Relaxed structures: R-3m Bi3Se4(0001) on Pm-3m LuMg(110)

5 cells of Bi3Se4(0001) on 4 of LuMg(110), with [10-10] along [001]; the film is strained by −1.0% and −3.0% in the plane and +3.3% along its normal. The learned potential PET-MAD placed the film on the substrate, for up to three pairs of terminations. DFT then relaxed up to 6 Å on each side of the interface, with the rest of the substrate held and the rest of the film rigid, and the same atoms of each slab alone.

The interface (15 Bi, 20 Lu, 20 Mg and 20 Se atoms), relaxed in r2SCAN+rVV10:
75
Lattice="-7.4193 0 0 -3.7097 -10.4925 0 0 0 38.4" pbc="T T F"
Mg -9.272 -7.87 7.135
Mg -5.563 -7.87 7.135
Mg -5.563 -2.624 7.135
Mg -1.853 -2.624 7.135
Lu -7.416 -5.248 7.354
Lu -3.707 -5.248 7.354
Lu -7.416 -0.002 7.354
Lu -3.707 -0.002 7.354
Lu -7.42 -7.869 9.741
Lu -3.711 -7.869 9.741
Lu -7.42 -2.623 9.741
Lu -3.711 -2.623 9.741
Mg -9.273 -5.247 9.868
Mg -5.563 -5.247 9.868
Mg -5.563 -0.001 9.868
Mg -1.854 -0.001 9.868
Mg -9.274 -7.869 12.397
Mg -5.564 -7.869 12.397
Lu -7.419 -5.246 12.397
Lu -3.71 -5.246 12.397
Mg -5.564 -2.623 12.397
Mg -1.855 -2.623 12.397
Lu -3.71 0 12.397
Lu 0 0 12.397
Lu -7.432 -7.89 14.999
Lu -3.687 -7.868 15.015
Mg -5.528 -5.234 14.99
Mg -1.901 -5.242 14.977
Lu -7.45 -2.636 14.999
Mg -5.545 -0.048 14.994
Mg -1.876 -0.012 15.019
Lu -3.676 -2.629 15.168
Lu -3.679 -10.351 17.547
Lu -7.437 -5.418 17.461
Mg -5.572 -7.877 17.61
Mg -5.912 -2.655 17.633
Mg -9.271 -7.893 17.695
Lu -3.736 -5.185 17.704
Lu -3.768 -0.099 17.721
Mg -1.432 -2.628 17.864
Se -3.723 -2.641 18.847
Se -5.561 -9.861 19.384
Se -9.24 -5.865 19.398
Se -5.654 -5.919 19.396
Se -9.33 -9.846 19.464
Bi -6.852 -2.484 20.769
Bi -6.748 -7.473 21.645
Bi -3.73 -8.134 21.871
Bi -8.388 -4.827 22.017
Bi -1.321 -0.448 22.074
Se -7.123 -8.863 24.492
Se -3.421 -6.934 24.471
Se -7.112 -4.713 24.616
Se -3.403 -2.647 24.572
Se -7.156 -0.577 24.565
Bi -4.667 -8.933 26.121
Bi -8.376 -6.835 26.121
Bi -4.667 -4.736 26.121
Bi -0.957 -2.638 26.121
Bi -4.667 -0.539 26.121
Se -9.633 -8.93 27.813
Se -5.923 -6.832 27.813
Se -2.213 -4.733 27.813
Se -5.923 -2.635 27.813
Se -2.213 -0.536 27.813
Bi -7.181 -8.926 29.844
Bi -3.472 -6.827 29.844
Bi -7.181 -4.729 29.844
Bi -3.472 -2.63 29.844
Bi -7.181 -0.532 29.844
Se -4.722 -8.925 31.301
Se -8.431 -6.827 31.301
Se -4.722 -4.728 31.301
Se -1.012 -2.63 31.301
Se -4.722 -0.531 31.301

The strained slab of R-3m Bi3Se4(0001) alone (15 Bi and 20 Se atoms), relaxed in r2SCAN+rVV10:
35
Lattice="-7.4193 0 0 -3.7097 -10.4925 0 0 0 24" pbc="T T F"
Se -4.655 -9.02 6.882
Se -8.365 -6.923 6.882
Se -4.654 -4.824 6.883
Se -8.364 -2.726 6.883
Se -4.655 -0.627 6.884
Bi -9.64 -9.01 8.302
Bi -5.93 -6.911 8.302
Bi -2.22 -4.813 8.302
Bi -5.93 -2.715 8.303
Bi -2.22 -0.616 8.302
Se -7.172 -9.014 10.336
Se -3.462 -6.916 10.336
Se -7.172 -4.817 10.337
Se -3.462 -2.719 10.336
Se -7.172 -0.621 10.337
Bi -4.734 -9.004 12.001
Bi -8.444 -6.905 12.001
Bi -4.734 -4.807 12.001
Bi -1.024 -2.708 12.001
Bi -4.734 -0.61 12.001
Se -9.7 -9.001 13.692
Se -5.991 -6.902 13.692
Se -2.281 -4.804 13.692
Se -5.991 -2.705 13.692
Se -2.281 -0.607 13.692
Bi -7.249 -8.996 15.724
Bi -3.539 -6.897 15.724
Bi -7.249 -4.799 15.724
Bi -3.539 -2.7 15.724
Bi -7.249 -0.602 15.724
Se -4.789 -8.996 17.18
Se -8.499 -6.897 17.18
Se -4.789 -4.799 17.18
Se -1.08 -2.7 17.18
Se -4.789 -0.602 17.18
